Relaxed point defects in Zn5Mg3Pt4O16 (P2/m)

Each is one defect in a periodic cell, named by the atoms that it adds and removes. Nearby atoms may have rearranged, and its site needn't be the most stable one. Unless it was free, the lattice is the bulk crystal's, which may come from another functional.

One interstitial O atom (Mg12O65Pt16Zn20, charge -1, atomic moments summing to 0.9 μB), loosely relaxed in r2SCAN:
113
Lattice="-11.806 0 0.0227 -5.8717 6.1288 -8.5216 -5.8717 -6.1288 -8.5216" pbc="T T T"
Mg -20.59 0.01 -16.994
Zn -11.749 0.011 -17.007
O -17.757 -0.061 -14.881
O -14.639 -0.067 -14.932
O -20.462 -0.008 -14.902
O -11.933 -0.01 -14.883
Pt -19.076 1.498 -14.865
Pt -13.314 1.497 -14.879
Zn -10.28 -0.021 -13.662
Zn -16.181 -0.026 -13.629
O -19.139 -1.69 -12.851
O -13.245 -1.691 -12.863
O -13.267 1.651 -12.852
O -19.12 1.651 -12.839
O -16.183 -1.696 -12.69
O -10.28 -1.704 -12.709
O -10.282 1.651 -12.702
Mg -17.655 3.046 -12.737
Mg -14.724 3.046 -12.744
O -16.185 1.645 -12.645
Zn -19.135 -0.021 -11.893
Zn -13.248 -0.021 -11.907
O -17.529 -3.065 -10.662
O -14.838 -3.064 -10.667
O -11.625 -3.092 -10.698
O -8.933 -3.09 -10.704
Pt -10.28 -1.558 -10.682
Pt -16.185 -1.522 -10.671
O -11.612 -0.022 -10.679
Pt -10.278 1.518 -10.67
O -11.628 3.04 -10.668
O -8.929 3.038 -10.672
Pt -16.183 -4.594 -10.618
O -17.523 -0.004 -10.644
O -14.835 -0.004 -10.611
O -8.94 -0.023 -10.642
Pt -16.182 1.519 -10.62
O -17.524 3.058 -10.636
O -14.84 3.058 -10.642
Pt -16.181 4.592 -10.607
Pt -10.276 4.558 -10.616
Zn -13.229 -3.079 -9.381
Zn -7.327 -3.082 -9.39
Zn -13.22 3.058 -9.378
Zn -7.333 3.052 -9.389
O -16.187 -1.392 -8.699
O -10.287 -1.431 -8.658
O -16.185 -4.694 -8.583
O -10.28 -4.723 -8.649
O -16.183 1.405 -8.589
O -10.282 1.407 -8.645
O -16.188 4.728 -8.581
O -10.285 4.714 -8.595
Mg -14.718 -0.017 -8.469
Zn -11.764 -0.008 -8.526
Mg -8.834 -0.014 -8.53
Zn -5.866 -0.021 -8.47
Zn -11.761 6.11 -8.493
Mg -8.833 6.108 -8.506
O -13.232 -4.73 -8.377
O -7.394 -4.734 -8.39
O -13.238 -1.425 -8.386
O -7.392 -1.429 -8.396
O -13.238 1.403 -8.394
O -7.385 1.397 -8.406
O -13.264 4.709 -8.382
O -7.369 4.705 -8.395
Zn -10.325 -3.076 -7.644
Zn -16.227 -3.038 -7.581
Zn -16.223 3.06 -7.593
Zn -10.322 3.061 -7.619
Pt -7.435 -1.55 -6.367
Pt -13.208 -1.545 -6.357
O -4.418 -1.545 -6.381
O -11.875 0.002 -6.368
O -8.771 0 -6.416
O -6.169 0.041 -6.366
O -14.474 0.05 -6.385
Pt -13.199 1.543 -6.369
Pt -7.437 1.537 -6.381
O -6.048 3.042 -6.356
Pt -13.25 4.582 -6.357
Pt -7.393 4.58 -6.368
O -14.48 -3.135 -6.335
O -11.869 -3.093 -6.319
O -8.776 -3.094 -6.326
O -6.168 -3.142 -6.348
O -14.592 3.045 -6.338
O -11.872 3.102 -6.326
O -8.764 3.092 -6.333
Zn -4.409 -0.049 -5.155
Zn -10.308 -0.018 -5.085
Mg -14.738 -3.075 -4.257
Mg -5.896 -3.072 -4.277
O -13.247 -1.682 -4.327
O -7.398 -1.683 -4.338
O -13.24 1.655 -4.335
O -7.399 1.654 -4.347
Mg -14.735 3.028 -4.257
Mg -5.896 3.028 -4.274
O -4.408 1.622 -4.185
Mg -11.78 3.055 -4.24
Mg -8.851 3.054 -4.246
O -10.313 -1.68 -4.109
O -4.413 -1.713 -4.067
O -10.311 1.648 -4.119
Zn -13.27 -0.012 -3.369
Zn -7.365 -0.013 -3.38
O -11.648 -0.003 -2.089
O -8.967 -0.001 -2.059
O -5.742 -0.029 -2.126
O -3.063 -0.028 -2.094
Pt -4.406 1.503 -2.149

One interstitial Mg atom (Mg13O64Pt16Zn20, charge +2), loosely relaxed in r2SCAN:
113
Lattice="-11.806 0 0.0227 -5.8717 6.1288 -8.5216 -5.8717 -6.1288 -8.5216" pbc="T T T"
O -20.506 -0.008 -14.935
O -17.825 0.014 -14.918
O -14.553 0.013 -14.923
O -11.882 -0.008 -14.905
Pt -19.17 1.526 -14.871
Pt -13.201 1.518 -14.807
Zn -16.185 0.032 -13.668
Zn -10.263 0.001 -13.637
O -19.152 -1.671 -12.891
O -13.24 -1.68 -12.875
O -19.147 1.66 -12.865
O -13.213 1.645 -12.799
Mg -8.806 3.059 -12.757
Mg -11.77 -3.07 -12.745
O -16.209 -1.656 -12.738
O -10.27 -1.671 -12.685
O -16.181 1.67 -12.667
O -10.267 1.66 -12.655
Mg -14.701 3.061 -12.698
Mg -11.745 3.059 -12.678
Zn -19.155 -0.011 -11.911
Zn -13.236 -0.043 -11.871
O -17.546 -3.068 -10.796
O -14.921 -3.069 -10.798
O -8.888 -3.071 -10.684
Pt -16.224 -1.521 -10.733
Pt -10.243 -1.539 -10.678
O -17.534 3.06 -10.671
O -8.926 3.058 -10.66
O -11.567 -3.071 -10.631
O -17.546 0.001 -10.637
O -14.867 -0.022 -10.619
O -11.589 -0.027 -10.627
O -8.911 -0.002 -10.611
Pt -16.199 1.528 -10.642
Pt -10.259 1.522 -10.634
O -14.855 3.061 -10.646
O -11.605 3.058 -10.624
Pt -10.26 4.593 -10.634
Zn -7.153 -3.064 -9.521
Zn -13.241 3.061 -9.392
Zn -7.31 3.061 -9.392
Zn -14.358 -3.068 -8.971
O -16.148 -4.629 -8.667
O -16.142 -1.511 -8.669
O -10.315 -4.604 -8.633
O -10.307 -1.551 -8.628
O -16.198 1.387 -8.616
O -10.267 1.381 -8.604
O -16.197 4.732 -8.616
O -10.267 4.731 -8.605
Mg -11.792 -3.064 -8.532
Mg -14.73 -0.004 -8.517
Mg -8.815 -0.009 -8.505
Zn -5.875 0.001 -8.523
Zn -11.774 0.052 -8.514
Zn -11.771 6.068 -8.512
Mg -8.815 6.12 -8.507
Zn -5.872 6.122 -8.52
O -13.241 -4.591 -8.4
O -13.24 -1.542 -8.4
O -13.279 1.386 -8.42
O -7.355 1.392 -8.405
O -13.278 4.738 -8.421
O -7.351 4.732 -8.404
O -7.404 -4.63 -8.348
O -7.391 -1.499 -8.35
Zn -9.248 -3.087 -8.007
Zn -16.238 3.06 -7.631
Zn -10.308 3.056 -7.631
Zn -16.428 -3.067 -7.496
O -14.654 -3.069 -6.355
O -11.976 -3.069 -6.406
Pt -13.298 -1.537 -6.35
O -14.635 -0.002 -6.413
O -11.954 -0.023 -6.398
O -8.681 -0.021 -6.402
O -6.01 0.001 -6.384
Pt -13.287 1.524 -6.39
Pt -7.353 1.535 -6.379
O -14.619 3.06 -6.366
O -11.942 3.059 -6.397
O -8.699 3.06 -6.371
Pt -13.286 4.596 -6.391
Pt -7.352 4.586 -6.378
Pt -7.329 -1.526 -6.286
O -6.013 3.06 -6.349
O -8.635 -3.068 -6.211
O -6.006 -3.069 -6.213
Zn -10.312 -0.041 -5.148
Zn -4.393 -0.012 -5.116
O -13.28 1.657 -4.369
O -7.368 1.668 -4.354
Mg -11.778 -3.07 -4.281
O -13.275 -1.673 -4.343
O -7.343 -1.656 -4.278
Mg -14.741 3.058 -4.272
Mg -11.805 3.058 -4.337
Mg -8.848 3.059 -4.314
O -10.337 1.646 -4.216
O -4.399 1.661 -4.165
O -10.311 -1.677 -4.145
O -4.395 -1.67 -4.134
Zn -13.284 -0.002 -3.388
Zn -7.365 0.033 -3.35
Pt -10.353 1.513 -2.21
Pt -4.373 1.525 -2.162
Pt -10.328 -1.535 -2.121
O -11.675 -0.01 -2.112
O -8.995 0.014 -2.096
O -5.719 0.013 -2.107
O -3.04 -0.011 -2.089
Mg -8.859 -0.005 0.005

One interstitial Zn atom (Mg12O64Pt16Zn21, charge +2), loosely relaxed in r2SCAN:
113
Lattice="-11.806 0 0.0227 -5.8717 6.1288 -8.5216 -5.8717 -6.1288 -8.5216" pbc="T T T"
O -20.463 0.017 -14.931
O -17.781 -0.018 -14.905
O -14.6 -0.007 -14.93
O -11.928 0.006 -14.901
Pt -19.102 1.521 -14.86
Pt -13.272 1.514 -14.822
Zn -10.276 0.025 -13.676
Zn -16.187 0 -13.626
O -19.14 -1.675 -12.888
O -13.241 -1.681 -12.874
O -19.13 1.66 -12.856
Mg -14.708 -3.071 -12.753
O -13.257 1.645 -12.812
O -16.2 -1.675 -12.682
O -10.261 -1.659 -12.741
O -10.279 1.667 -12.68
Mg -17.656 3.057 -12.736
Mg -14.717 3.057 -12.686
Mg -11.764 3.058 -12.712
O -16.187 1.66 -12.648
Zn -19.143 -0.015 -11.91
Zn -13.244 -0.039 -11.876
O -11.549 -3.071 -10.791
O -8.922 -3.07 -10.798
O -17.579 -3.071 -10.668
Pt -16.227 -1.534 -10.678
Pt -10.245 -1.525 -10.734
O -11.591 -0.018 -10.653
Pt -10.262 1.53 -10.656
O -11.608 3.059 -10.653
O -8.926 3.059 -10.694
Pt -10.262 4.588 -10.655
O -14.912 -3.071 -10.638
O -17.548 0.005 -10.632
O -14.867 -0.03 -10.604
O -8.917 -0.003 -10.623
Pt -16.195 1.521 -10.627
O -17.529 3.058 -10.64
O -14.85 3.057 -10.627
Pt -16.194 4.593 -10.625
Zn -7.488 -3.066 -9.514
Zn -13.22 3.061 -9.389
Zn -7.345 3.06 -9.402
Zn -12.218 -3.058 -9.01
O -10.325 -4.65 -8.673
O -10.34 -1.493 -8.675
O -16.173 -4.623 -8.632
O -16.176 -1.527 -8.632
O -16.2 1.378 -8.596
O -10.261 1.4 -8.629
O -16.196 4.735 -8.596
O -10.258 4.719 -8.629
Mg -8.822 -6.113 -8.516
Zn -14.708 -3.069 -8.527
Mg -14.732 0.003 -8.506
Mg -8.828 -0.025 -8.516
Zn -5.905 0.043 -8.526
Zn -11.754 0.052 -8.514
Mg -14.726 6.112 -8.507
Zn -11.749 6.075 -8.514
Zn -5.898 6.072 -8.522
O -13.271 -4.613 -8.385
O -7.318 -4.649 -8.358
O -13.282 -1.52 -8.384
O -7.329 -1.481 -8.359
O -13.264 1.383 -8.418
O -7.392 1.402 -8.403
O -13.258 4.739 -8.417
O -7.388 4.719 -8.403
Zn -17.178 -3.078 -7.961
Zn -16.236 3.058 -7.625
Zn -10.303 3.06 -7.632
Zn -10.137 -3.071 -7.514
O -14.548 -3.072 -6.384
O -11.879 -3.07 -6.355
O -14.593 -0.029 -6.408
O -11.912 0.007 -6.383
O -8.732 -0.004 -6.409
O -6.058 -0.017 -6.381
Pt -13.265 1.523 -6.387
Pt -7.387 1.531 -6.378
O -14.608 3.059 -6.385
O -11.93 3.058 -6.374
O -6.04 3.058 -6.378
Pt -13.263 4.595 -6.387
Pt -7.385 4.587 -6.377
Pt -13.233 -1.534 -6.339
Pt -7.402 -1.524 -6.301
O -8.723 3.059 -6.34
O -8.723 -3.07 -6.227
O -6.097 -3.069 -6.236
Zn -4.407 -0.038 -5.156
Zn -10.317 -0.015 -5.104
O -13.268 1.657 -4.366
O -7.37 1.666 -4.353
Mg -14.748 -3.071 -4.261
O -13.257 -1.676 -4.334
O -7.384 -1.66 -4.291
Mg -14.737 3.056 -4.321
Mg -11.801 3.057 -4.28
Mg -5.885 3.057 -4.316
O -4.406 -1.679 -4.158
O -4.391 1.647 -4.219
O -10.328 1.661 -4.161
O -10.317 -1.674 -4.125
Zn -13.27 -0.001 -3.387
Zn -7.371 0.025 -3.355
Pt -10.354 1.521 -2.158
Pt -4.373 1.512 -2.211
O -11.674 -0.02 -2.11
O -8.994 0.015 -2.083
O -5.719 0.006 -2.131
O -3.043 -0.009 -2.101

One interstitial Pt atom (Mg12O64Pt17Zn20, charge +4), loosely relaxed in r2SCAN:
113
Lattice="-11.806 0 0.0227 -5.8717 6.1288 -8.5216 -5.8717 -6.1288 -8.5216" pbc="T T T"
O -20.454 0.018 -14.937
O -17.781 -0.015 -14.899
O -14.596 0.005 -14.936
O -11.918 -0.002 -14.917
Pt -19.085 1.509 -14.856
Pt -13.247 1.509 -14.807
Zn -10.281 0.03 -13.68
Zn -16.154 0.007 -13.62
O -19.152 -1.676 -12.892
O -13.259 -1.679 -12.875
O -19.117 1.662 -12.869
O -13.24 1.641 -12.807
Mg -8.805 3.058 -12.757
O -16.21 -1.674 -12.668
O -10.278 -1.653 -12.745
O -10.259 1.667 -12.678
Mg -17.633 3.059 -12.739
Mg -14.695 3.058 -12.665
Mg -11.745 3.059 -12.709
O -16.174 1.663 -12.644
Zn -19.174 -0.019 -11.916
Zn -13.236 -0.041 -11.874
O -11.579 -3.07 -10.809
O -8.959 -3.07 -10.835
O -17.585 -3.071 -10.658
Pt -16.241 -1.517 -10.684
Pt -10.271 -1.522 -10.746
Pt -10.256 1.529 -10.654
O -11.596 3.058 -10.652
O -8.92 3.06 -10.69
Pt -10.257 4.589 -10.654
O -14.918 -3.071 -10.556
O -17.549 0.002 -10.636
O -14.872 -0.03 -10.598
O -11.599 -0.011 -10.634
O -8.922 -0.016 -10.617
Pt -16.198 1.524 -10.629
O -17.531 3.058 -10.645
O -14.857 3.059 -10.611
Pt -16.198 4.593 -10.628
Zn -7.549 -3.083 -9.581
Zn -13.201 3.06 -9.401
Zn -7.351 3.061 -9.406
Zn -12.057 -3.055 -8.96
O -10.379 -4.626 -8.668
O -10.381 -1.517 -8.666
O -16.132 -4.564 -8.621
O -16.123 -1.578 -8.622
O -16.218 1.374 -8.595
O -10.234 1.405 -8.627
O -16.219 4.741 -8.596
O -10.241 4.715 -8.627
Mg -8.826 -6.102 -8.515
Pt -14.726 -3.075 -8.513
Mg -8.823 -0.04 -8.517
Mg -14.729 0.061 -8.507
Zn -11.707 0.102 -8.499
Zn -5.944 0.101 -8.536
Zn -11.715 6.025 -8.505
Zn -5.939 6.025 -8.533
Mg -14.73 6.054 -8.506
O -13.324 -4.567 -8.395
O -7.273 -4.631 -8.364
O -13.329 -1.577 -8.393
O -7.263 -1.518 -8.365
O -13.24 1.376 -8.418
O -7.413 1.407 -8.406
O -13.241 4.743 -8.417
O -7.412 4.714 -8.405
Zn -5.579 -3.054 -8.059
Zn -16.257 3.059 -7.611
Zn -10.294 3.061 -7.628
Zn -10.083 -3.077 -7.453
O -14.539 -3.069 -6.468
O -11.868 -3.07 -6.364
O -14.582 -0.029 -6.416
O -11.909 0.006 -6.377
O -8.725 -0.019 -6.416
O -6.047 -0.01 -6.398
Pt -13.26 1.532 -6.386
Pt -7.392 1.527 -6.379
O -14.604 3.059 -6.4
O -11.923 3.059 -6.37
O -6.053 3.058 -6.379
Pt -13.259 4.587 -6.386
Pt -7.391 4.59 -6.378
Pt -13.212 -1.518 -6.333
Pt -7.373 -1.523 -6.285
O -8.727 3.059 -6.343
O -8.684 -3.071 -6.193
O -6.067 -3.072 -6.219
Zn -4.41 -0.04 -5.159
Zn -10.283 -0.02 -5.097
O -13.28 1.661 -4.37
O -7.388 1.665 -4.355
O -13.246 -1.674 -4.348
O -7.369 -1.654 -4.285
Mg -14.758 3.058 -4.343
Mg -11.821 3.058 -4.278
Mg -8.842 3.058 -4.275
Mg -5.902 3.058 -4.321
O -4.387 -1.676 -4.157
O -4.407 1.642 -4.224
O -10.303 -1.674 -4.121
O -10.337 1.661 -4.146
Zn -13.302 0.006 -3.393
Zn -7.365 0.03 -3.352
Pt -10.371 1.505 -2.159
Pt -4.399 1.511 -2.224
O -11.679 -0.016 -2.113
O -9 0.018 -2.075
O -5.728 -0.001 -2.115
O -3.051 0.004 -2.096

One interstitial Pt atom (Mg12O64Pt17Zn20, charge +2), loosely relaxed in r2SCAN:
113
Lattice="-11.806 0 0.0227 -5.8717 6.1288 -8.5216 -5.8717 -6.1288 -8.5216" pbc="T T T"
Pt -13.238 -1.513 -14.881
O -20.58 -0.119 -14.861
O -17.882 -0.043 -14.903
O -14.58 0.029 -14.908
O -11.906 0.015 -14.899
Pt -19.27 1.425 -14.856
Pt -13.22 1.539 -14.827
Zn -16.223 0.007 -13.669
Zn -10.33 -0.008 -13.599
O -19.143 -1.69 -12.876
O -13.236 -1.669 -12.854
O -19.139 1.681 -12.862
O -13.211 1.663 -12.814
Mg -17.656 3.039 -12.79
Mg -8.814 3.059 -12.765
Mg -11.768 -3.051 -12.75
O -16.212 -1.675 -12.728
O -10.282 -1.694 -12.683
O -16.186 1.659 -12.688
O -10.278 1.677 -12.67
Mg -14.699 3.058 -12.723
Mg -11.748 3.078 -12.701
Zn -19.091 -0.005 -11.947
Zn -13.198 -0.018 -11.871
O -17.549 -3.08 -10.768
O -14.921 -3.116 -10.769
Pt -10.226 -4.557 -10.669
O -8.85 -3.036 -10.677
Pt -16.203 -1.555 -10.715
Pt -10.15 -1.442 -10.69
O -8.84 0.106 -10.683
Pt -16.184 1.503 -10.661
O -17.546 3.018 -10.697
O -14.859 3.041 -10.673
O -8.913 3.133 -10.672
Pt -16.23 4.552 -10.669
O -11.493 -2.964 -10.554
O -17.516 -0.026 -10.644
O -14.844 -0.041 -10.637
O -11.533 0.033 -10.64
Pt -10.229 1.592 -10.649
O -11.609 3.089 -10.635
Zn -7.169 -3.041 -9.472
Zn -13.243 2.97 -9.414
Zn -7.294 3.124 -9.406
Zn -14.23 -3.313 -9.008
O -16.258 -4.712 -8.667
O -16.093 -1.525 -8.668
O -10.017 -1.16 -8.702
O -10.329 -4.536 -8.625
Mg -14.676 -0.045 -8.557
Mg -8.639 0.186 -8.563
O -16.119 1.357 -8.636
O -10.164 1.53 -8.622
O -16.346 4.632 -8.644
O -10.342 4.818 -8.6
Zn -11.946 6.022 -8.562
Mg -8.87 -6.091 -8.468
Pt -11.783 -3.073 -8.518
Zn -17.585 -0.01 -8.475
Zn -11.594 0.106 -8.46
Mg -14.902 5.932 -8.463
O -7.446 -4.622 -8.353
O -13.231 -1.605 -8.404
O -7.282 -1.424 -8.352
O -13.203 1.301 -8.425
O -7.2 1.488 -8.378
O -13.377 4.593 -8.402
O -7.43 4.76 -8.384
O -13.532 -4.97 -8.321
Zn -9.376 -2.807 -7.967
Zn -16.256 2.996 -7.616
Zn -10.304 3.152 -7.609
Zn -16.411 -3.097 -7.55
O -12.06 -3.176 -6.48
O -14.697 -3.106 -6.358
Pt -13.326 -1.58 -6.36
O -11.946 -0.076 -6.397
O -14.619 -0.032 -6.418
O -8.644 0.021 -6.406
O -5.974 0.035 -6.36
Pt -13.27 1.482 -6.395
Pt -7.319 1.564 -6.352
O -14.632 2.987 -6.355
O -11.938 3.029 -6.387
Pt -13.316 4.53 -6.374
Pt -7.299 -1.489 -6.297
O -8.69 3.076 -6.347
O -6.004 3.1 -6.323
O -6.006 -3.061 -6.247
O -8.629 -3.024 -6.246
Zn -10.282 -0.041 -5.158
Zn -4.379 0.001 -5.102
O -13.278 -1.687 -4.358
O -13.287 1.641 -4.378
O -7.349 -1.645 -4.287
O -7.364 1.681 -4.323
Mg -11.802 3.038 -4.319
Mg -14.735 3.057 -4.263
Mg -8.85 3.059 -4.294
O -10.315 -1.694 -4.178
O -10.33 1.633 -4.21
O -4.389 -1.654 -4.125
O -4.399 1.675 -4.149
Zn -13.297 -0.014 -3.4
Zn -7.397 0.03 -3.34
Pt -10.38 1.482 -2.201
Pt -4.405 -1.491 -2.107
O -11.704 -0.048 -2.141
O -9.035 -0.032 -2.096
O -3.057 0.023 -2.085
O -5.73 0.064 -2.107
Zn -0.091 -0.002 -0.026

One interstitial Pt atom (Mg12O64Pt17Zn20, charge +3, atomic moments summing to 1 μB), loosely relaxed in r2SCAN:
113
Lattice="-11.806 0 0.0227 -5.8717 6.1288 -8.5216 -5.8717 -6.1288 -8.5216" pbc="T T T"
O -20.458 0.03 -14.914
O -17.789 -0.022 -14.913
O -14.589 0.01 -14.947
O -11.91 0.005 -14.924
Pt -19.089 1.53 -14.789
Pt -13.243 1.515 -14.824
Zn -10.277 0.032 -13.669
Zn -16.175 0.022 -13.647
O -19.165 -1.675 -12.892
O -13.256 -1.677 -12.899
O -13.232 1.642 -12.821
O -19.095 1.654 -12.795
O -16.231 -1.666 -12.738
O -10.287 -1.654 -12.735
O -10.264 1.663 -12.657
Mg -17.627 3.059 -12.703
Mg -14.689 3.059 -12.678
Mg -11.738 3.058 -12.713
Mg -8.791 3.059 -12.717
O -16.161 1.663 -12.643
Zn -19.154 -0.034 -11.887
Zn -13.241 -0.044 -11.888
O -14.942 -3.069 -10.798
O -11.588 -3.07 -10.798
O -8.959 -3.07 -10.819
O -17.594 -3.07 -10.718
Pt -16.238 -1.531 -10.746
Pt -10.275 -1.529 -10.732
O -8.934 3.058 -10.66
O -17.542 0.012 -10.62
O -14.863 -0.041 -10.62
O -11.607 -0.017 -10.632
O -8.932 -0.021 -10.608
Pt -16.18 1.52 -10.626
Pt -10.266 1.526 -10.639
O -17.507 3.059 -10.621
O -14.837 3.06 -10.621
O -11.605 3.059 -10.643
Pt -16.18 4.599 -10.625
Pt -10.266 4.591 -10.639
Zn -7.519 -3.074 -9.584
Zn -13.211 3.061 -9.388
Zn -7.34 3.059 -9.406
Zn -12.131 -3.067 -8.973
O -16.134 -4.567 -8.696
O -10.376 -4.631 -8.66
O -16.134 -1.569 -8.697
O -10.378 -1.514 -8.66
O -16.2 1.37 -8.593
O -10.246 1.397 -8.613
O -16.199 4.748 -8.593
O -10.246 4.719 -8.613
Mg -8.824 -6.1 -8.516
Pt -14.727 -3.069 -8.505
Mg -14.727 0.024 -8.506
Mg -8.824 -0.041 -8.517
Zn -11.725 0.082 -8.49
Zn -5.925 0.081 -8.546
Zn -11.725 6.036 -8.489
Zn -5.924 6.037 -8.545
Mg -14.727 6.096 -8.505
O -7.271 -4.629 -8.373
O -7.271 -1.512 -8.374
O -13.256 1.372 -8.419
O -7.402 1.399 -8.42
O -7.402 4.72 -8.42
O -13.256 4.75 -8.419
O -13.32 -4.567 -8.316
O -13.321 -1.569 -8.316
Zn -17.321 -3.067 -8.036
Zn -16.246 3.06 -7.625
Zn -10.305 3.058 -7.629
Zn -10.125 -3.073 -7.452
O -14.587 -0.041 -6.393
O -11.917 0.012 -6.392
O -8.718 -0.022 -6.426
O -6.039 -0.017 -6.403
Pt -13.275 1.529 -6.388
Pt -7.383 1.523 -6.395
O -14.622 3.059 -6.39
O -11.943 3.059 -6.391
O -8.712 3.058 -6.374
O -6.045 3.058 -6.391
Pt -13.274 4.589 -6.388
Pt -7.382 4.593 -6.395
O -11.857 -3.07 -6.295
Pt -13.217 -1.539 -6.268
Pt -7.372 -1.527 -6.302
O -14.519 -3.069 -6.214
O -8.688 -3.071 -6.214
O -6.061 -3.07 -6.235
Zn -10.303 -0.034 -5.126
Zn -4.405 -0.043 -5.148
O -13.293 1.661 -4.37
O -7.384 1.661 -4.378
O -13.224 -1.666 -4.274
O -7.36 -1.656 -4.299
Mg -14.766 3.058 -4.333
Mg -11.827 3.058 -4.309
Mg -8.857 3.058 -4.317
Mg -5.91 3.057 -4.32
O -4.416 1.643 -4.214
O -10.359 1.654 -4.217
O -10.289 -1.674 -4.12
O -4.392 -1.674 -4.134
Zn -13.282 0.021 -3.364
Zn -7.369 0.031 -3.365
Pt -10.366 1.522 -2.223
Pt -4.404 1.516 -2.21
O -11.67 -0.022 -2.098
O -8.991 0.031 -2.096
O -5.736 0.004 -2.109
O -3.06 0.009 -2.086

O in place of one Mg atom (Mg11O65Pt16Zn20, charge -2), loosely relaxed in r2SCAN:
112
Lattice="-11.806 0 0.0227 -5.8717 6.1288 -8.5216 -5.8717 -6.1288 -8.5216" pbc="T T T"
Mg -14.688 0 -17.002
Zn -23.415 -0.001 -16.908
Pt -19.147 -1.525 -14.861
Pt -13.247 -1.534 -14.866
O -17.809 0.001 -14.856
O -14.588 0 -14.888
Pt -19.147 1.526 -14.862
Pt -13.247 1.534 -14.866
O -20.45 0 -14.796
O -11.913 0 -14.834
Zn -16.216 0 -13.631
Zn -10.219 0.001 -13.642
Mg -11.757 -3.056 -12.762
Mg -17.69 -3.045 -12.758
Mg -8.81 -3.046 -12.769
O -19.164 -1.667 -12.803
O -13.256 -1.682 -12.832
O -19.163 1.665 -12.803
O -13.256 1.681 -12.832
Mg -17.689 3.045 -12.76
Mg -8.81 3.047 -12.769
Mg -11.757 3.057 -12.762
O -16.194 -1.664 -12.659
O -10.293 -1.667 -12.663
O -16.194 1.666 -12.66
O -10.293 1.669 -12.663
Zn -19.169 0 -11.875
Zn -13.25 0 -11.893
O -14.886 -3.07 -10.668
O -11.603 -3.085 -10.667
O -8.913 -3.026 -10.663
O -17.581 3.005 -10.653
O -8.913 3.026 -10.663
O -14.887 3.071 -10.669
O -11.603 3.085 -10.666
Pt -16.281 -4.577 -10.638
Pt -10.214 -4.591 -10.632
O -17.58 -3.006 -10.648
Pt -16.202 -1.525 -10.634
Pt -10.288 -1.532 -10.637
O -17.536 0 -10.63
O -14.841 0 -10.606
O -11.635 -0.001 -10.643
O -8.953 0 -10.596
Pt -16.202 1.525 -10.635
Pt -10.288 1.531 -10.637
Pt -16.283 4.576 -10.64
Pt -10.215 4.59 -10.632
Zn -13.292 -3.092 -9.387
Zn -7.316 -3.081 -9.355
Zn -13.293 3.095 -9.386
Zn -7.315 3.081 -9.355
O -16.305 -4.636 -8.655
O -16.311 4.631 -8.657
O -10.26 -4.732 -8.623
O -16.199 -1.397 -8.605
O -10.299 -1.414 -8.611
O -16.2 1.395 -8.606
O -10.298 1.412 -8.611
O -10.261 4.731 -8.622
Mg -14.736 0 -8.505
Zn -11.796 0 -8.506
Mg -8.844 -0.001 -8.499
Zn -5.889 -0.001 -8.513
O -7.365 -4.728 -8.358
O -13.284 -1.405 -8.396
O -7.38 -1.402 -8.403
O -13.284 1.408 -8.396
O -7.38 1.402 -8.403
O -7.366 4.728 -8.358
O -13.143 -4.608 -8.301
O -13.148 4.613 -8.299
Zn -16.192 -3.071 -7.623
Zn -10.386 -3.088 -7.637
Zn -16.191 3.069 -7.623
Zn -10.384 3.087 -7.636
Pt -13.281 -1.535 -6.365
Pt -7.373 -1.539 -6.382
O -14.629 0 -6.404
O -11.946 0.001 -6.366
O -8.719 0 -6.403
O -6.035 0 -6.352
Pt -13.282 1.537 -6.364
Pt -7.373 1.539 -6.382
O -14.625 -3.063 -6.32
O -8.721 -3.065 -6.347
O -6.028 -3.064 -6.34
O -11.927 -3.046 -6.32
O -11.928 3.046 -6.32
O -14.625 3.063 -6.32
O -8.721 3.065 -6.347
O -6.028 3.064 -6.34
Zn -10.314 0.001 -5.095
Zn -4.368 0 -5.125
O -7.356 -1.685 -4.374
O -7.356 1.685 -4.374
O -13.291 -1.672 -4.338
O -13.291 1.671 -4.338
Mg -8.863 -3.045 -4.238
O -10.361 -1.686 -4.177
O -4.396 -1.667 -4.151
O -10.362 1.689 -4.176
O -4.396 1.669 -4.152
Mg -8.863 3.046 -4.238
Zn -7.025 0 -3.542
Zn -13.271 0 -3.382
O -9.242 -0.001 -2.44
O -11.736 0 -2.11
O -5.591 0 -2.143
O -3.002 0 -2.076
O -7.963 -0.006 -1.838
Zn -6.078 0 -0.073
